Relaxed point defects in Hg4Ti6Ta4O25 (P-1)

Each is one defect in a periodic cell, named by the atoms that it adds and removes. Nearby atoms may have rearranged, and its site needn't be the most stable one. Unless it was free, the lattice is the bulk crystal's, which may come from another functional.

One O vacancy (Hg16O99Ta16Ti24), relaxed in r2SCAN+U:
155
Lattice="1.5898 9.3538 5.5417 -2.4109 -18.8067 0.0013 18.9294 -0.0326 -0.2986" pbc="T T T"
Ti 7.68 -14.108 -0.129
Ti 8.283 -9.461 -0.141
Ti 8.896 -4.769 -0.147
O 5.476 -17.702 0.005
O 6.076 -13.004 0.012
O 6.675 -8.295 0.015
O 7.264 -3.602 0.01
Hg 15.329 -17.586 0.105
O 13.307 -13.862 0.13
O 13.934 -9.205 0.105
O 14.461 -4.49 0.122
O 15.155 0.222 0.099
Hg 16.328 -12.636 0.362
Hg 16.464 -8.195 0.38
O 4.372 -15.186 0.539
O 1.271 -11.732 0.534
O 4.964 -10.49 0.514
O 5.565 -5.782 0.545
O 6.171 -1.083 0.521
O 0.508 -16.252 0.584
O 1.7 -6.947 0.617
Hg 17.414 -3.278 0.561
O 2.387 -2.309 0.565
O 11.695 -16.121 0.714
O 12.316 -11.42 0.688
O 12.903 -6.733 0.728
Ti 11.631 -2.728 0.713
O 13.495 -2.012 0.677
Ti 9.829 -16.748 0.767
Ta 2.329 -15.853 0.804
Ti 10.493 -12.189 0.776
Ti 11.082 -7.473 0.816
Ta 3.495 -6.459 0.826
Ta 4.142 -1.757 0.81
Ta 3.065 -11.144 0.854
O 8.652 -12.758 0.981
O 9.247 -8.059 0.998
O 9.844 -3.356 0.976
O 10.452 1.343 0.99
O 0.188 -0.003 1.11
O 17.732 -9.419 1.368
O 6.942 -14.928 1.493
O 7.538 -10.229 1.487
O 8.136 -5.525 1.492
O 8.741 -0.826 1.477
Ta 12.904 -14.837 1.649
Ta 14.557 -0.664 1.618
Ti 7.116 0.23 1.647
Ti 5.358 -13.911 1.741
Ta 13.468 -10.12 1.66
Ti 5.991 -9.077 1.727
Ta 14.068 -5.414 1.667
Ti 6.514 -4.493 1.696
O 5.538 1.381 1.743
O 3.751 -12.711 1.797
O 4.342 -8.006 1.761
O 4.929 -3.305 1.785
O 11.074 -13.658 1.927
Hg -0.362 -12.95 1.916
O 15.026 -11.097 1.91
O 15.729 -6.261 1.889
O 12.268 -4.249 1.933
O 16.142 -1.689 1.942
O 16.93 3.045 1.856
O 11.67 -8.962 1.952
O 12.878 0.441 1.957
Hg 0.739 -3.471 2.114
Hg 1.725 0.862 2.096
O 3.35 -5.414 2.344
O 4.6 3.947 2.347
O 2.706 -10.131 2.372
Hg 0.452 -8.513 2.369
O 3.921 -0.755 2.367
O 9.974 -11.118 2.47
O 10.563 -6.405 2.467
O 11.169 -1.71 2.459
O 11.778 2.994 2.461
Ti 8.127 -11.79 2.62
Ti 8.779 -7.082 2.616
Ti 9.305 -2.367 2.585
Ti 9.924 2.241 2.644
O 6.344 -12.467 2.791
O 6.94 -7.756 2.784
O 7.546 -3.057 2.782
O 8.144 1.651 2.791
O 13.567 -13.464 2.885
O 14.187 -8.717 2.864
O 14.742 -4.034 2.899
O 15.385 0.679 2.872
Hg 17.658 -0.875 3
Hg 16.715 -10.825 3.21
Hg 17.334 -5.951 3.201
Hg 18.528 3.288 3.205
O 1.232 -12.626 3.28
O 5.231 -9.906 3.279
O 2.006 -7.716 3.345
O 5.836 -5.214 3.305
O 6.441 -0.505 3.273
O 3.177 1.629 3.305
O 7.05 4.187 3.312
O 2.386 -3.155 3.373
O 14.387 3.244 3.444
O 12.589 -10.864 3.468
Ti 10.91 -9.816 3.517
O 13.158 -6.157 3.451
Ti 11.536 -4.973 3.493
O 13.773 -1.455 3.483
Ti 12.109 -0.425 3.511
Ti 12.719 4.343 3.497
Ta 3.565 -8.809 3.621
Ta 4.025 -4.036 3.582
Ta 4.752 0.593 3.607
Ta 5.268 5.313 3.594
O 11.174 5.448 3.745
O 9.375 -8.653 3.754
O 9.968 -3.946 3.755
O 10.573 0.748 3.757
O 0.302 0.062 4.159
O 7.651 -10.825 4.256
O 8.263 -6.115 4.267
O 8.861 -1.416 4.254
O 9.462 3.274 4.273
Ta 13.83 -7.731 4.394
Ta 14.597 -3.008 4.432
Ta 15.059 1.669 4.408
Ta 15.75 6.352 4.421
Ti 6.477 -6.717 4.49
O 5.211 -2.745 4.53
Ti 7.086 -2.145 4.5
Ti 7.678 2.601 4.523
O 6.394 6.658 4.548
Ti 8.297 7.242 4.517
O 4.614 -7.451 4.564
O 16.404 -2.565 4.644
O 5.8 1.953 4.57
O 11.942 -8.382 4.736
O 15.615 -7.07 4.669
O 12.548 -3.683 4.71
O 13.148 1.022 4.739
O 16.846 2.266 4.707
O 13.742 5.723 4.702
O 17.542 6.786 4.738
Hg 0.62 -6.2 4.814
Hg 1.805 3.041 4.806
Hg 2.405 7.732 4.811
Hg 1.598 -1.209 5.019
O 3.625 -4.996 5.114
O 4.186 -0.276 5.143
O 4.792 4.387 5.128
O 2.971 -9.668 5.153
O 10.833 -5.867 5.242
O 11.431 -1.167 5.23
O 12.038 3.543 5.22
O 12.638 8.23 5.221
Ti 8.64 -9.433 5.381
